Relaxed structures from a DFT study of SO2 adsorbed on bare CoSi2(111), ending in a Si-Co-Si trilayer

They can include metastable forms and reference structures, such as a clean host or a free molecule. Learned potentials proposed many of the starting structures, and made any amorphous part.

A slab (Co27O2SSi54), relaxed in rev-vdW-DF2 with the first 27 atoms held:
84
Lattice="11.3464 0 0 -5.6732 9.8263 0 0 0 25.195" pbc="T T F"
Si 0 0 5.039
Si 3.782 0 5.039
Si 7.564 0 5.039
Si -1.891 3.275 5.039
Si 1.891 3.275 5.039
Si 5.673 3.275 5.039
Si -3.782 6.551 5.039
Si 0 6.551 5.039
Si 3.782 6.551 5.039
Co 0 2.184 5.811
Co 3.782 2.184 5.811
Co 7.565 2.184 5.811
Co -1.891 5.459 5.811
Co 1.891 5.459 5.811
Co 5.673 5.459 5.811
Co -3.782 8.735 5.811
Co 0 8.735 5.811
Co 3.782 8.735 5.811
Si 1.891 1.091 6.583
Si 5.673 1.091 6.583
Si 9.455 1.091 6.583
Si 0 4.367 6.583
Si 3.782 4.367 6.583
Si 7.564 4.367 6.583
Si -1.891 7.642 6.583
Si 1.891 7.642 6.583
Si 5.673 7.642 6.583
Si -0.011 2.174 8.099
Si 3.791 2.192 8.101
Si 7.575 2.188 8.098
Si -1.898 5.442 8.114
Si 1.907 5.457 8.101
Si 5.674 5.455 8.102
Si -3.797 8.731 8.114
Si 0.006 8.733 8.11
Si 3.795 8.736 8.099
Co 1.886 1.096 8.906
Co 5.691 1.097 8.906
Co 9.456 1.087 8.907
Co 0.005 4.354 8.908
Co 3.786 4.364 8.917
Co 7.564 4.36 8.922
Co -1.904 7.63 8.94
Co 1.91 7.647 8.907
Co 5.672 7.638 8.922
Si 3.784 0.01 9.612
Si 0.013 6.541 9.614
Si 7.578 0.002 9.714
Si -1.887 3.271 9.694
Si 1.899 3.275 9.709
Si 5.677 3.274 9.725
Si 3.788 6.545 9.726
Si 7.55 6.536 9.727
Si -5.67 9.823 9.693
Si 1.896 1.123 11.221
Si 5.711 1.099 11.211
Si 9.475 1.094 11.217
Si 0.038 4.34 11.223
Si 7.564 4.348 11.239
Si 3.773 4.352 11.209
Si 5.665 7.638 11.24
Si 1.926 7.656 11.213
Si -1.938 7.605 11.275
Co 3.798 0 11.888
Co 0.016 6.551 11.89
Co 7.59 0.007 12.034
Co -1.876 3.295 12.002
Co 1.902 3.273 12.041
Co -5.643 9.819 12
Co 5.686 3.252 12.051
Co 7.493 6.501 12.105
Co 3.777 6.563 12.053
Si 0.021 8.742 12.605
Si -0.002 2.177 12.713
Si 3.79 2.167 12.689
Si 7.59 2.178 12.715
Si 5.55 5.38 12.677
Si -1.818 5.46 12.701
Si 1.886 5.466 12.689
Si -3.74 8.79 12.699
Si 3.794 8.753 12.715
S -3.632 6.632 14.268
O -2.135 5.942 14.371
O -3.484 8.274 14.368

A slab (Co27O2SSi54), relaxed in vdW-DF2 with the first 27 atoms held:
84
Lattice="11.6053 0 0 -5.8027 10.0505 0 0 0 25.77" pbc="T T F"
Si 0 0 5.154
Si 3.869 0 5.154
Si 7.737 0 5.154
Si -1.934 3.35 5.154
Si 1.934 3.35 5.154
Si 5.802 3.35 5.154
Si -3.869 6.7 5.154
Si 0 6.7 5.154
Si 3.869 6.7 5.154
Co 0 2.234 5.944
Co 3.869 2.234 5.944
Co 7.737 2.234 5.944
Co -1.934 5.584 5.944
Co 1.934 5.584 5.944
Co 5.802 5.584 5.944
Co -3.869 8.934 5.944
Co 0 8.934 5.944
Co 3.869 8.934 5.944
Si 1.934 1.116 6.733
Si 5.802 1.116 6.733
Si 9.671 1.116 6.733
Si 0 4.466 6.733
Si 3.869 4.466 6.733
Si 7.737 4.466 6.733
Si -1.934 7.817 6.733
Si 1.934 7.817 6.733
Si 5.802 7.817 6.733
Si -0.016 2.219 8.277
Si 3.884 2.242 8.282
Si 7.755 2.238 8.275
Si -1.939 5.561 8.299
Si 1.955 5.583 8.283
Si 5.811 5.582 8.281
Si -3.885 8.932 8.299
Si 0.002 8.928 8.294
Si 3.888 8.938 8.276
Co 1.926 1.125 9.108
Co 5.828 1.12 9.111
Co 9.671 1.11 9.115
Co 0.009 4.447 9.11
Co 3.879 4.466 9.126
Co 7.739 4.457 9.13
Co 1.956 7.826 9.112
Co 5.803 7.812 9.132
Co -1.954 7.8 9.163
Si 3.869 0.017 9.817
Si 0.019 6.684 9.819
Si -1.927 3.344 9.925
Si 1.947 3.35 9.936
Si -5.798 10.048 9.923
Si 7.755 0.002 9.956
Si 5.81 3.343 9.963
Si 3.872 6.698 9.964
Si 7.717 6.68 9.979
Si 5.853 1.117 11.478
Si 9.708 1.124 11.486
Si 1.953 1.164 11.481
Si 0.062 4.435 11.484
Si 7.735 4.436 11.502
Si 3.869 4.453 11.472
Si 1.973 7.836 11.48
Si 5.791 7.808 11.504
Si -2.006 7.759 11.565
Co 0.019 6.706 12.143
Co -1.908 10.042 12.14
Co 7.78 0.012 12.326
Co 5.823 3.315 12.339
Co -1.908 3.384 12.281
Co 1.96 3.352 12.314
Co 3.862 6.717 12.341
Co -5.75 10.039 12.278
Co 7.628 6.62 12.399
Si 0.038 8.949 12.919
Si 0.005 2.229 13.029
Si 3.879 2.204 13
Si 7.773 2.227 13.033
Si 5.634 5.475 13.015
Si -1.839 5.593 12.995
Si 1.922 5.594 13
Si -3.805 8.998 12.99
Si 3.889 8.957 13.034
O -2.168 6.083 14.674
S -3.698 6.789 14.664
O -3.55 8.467 14.669
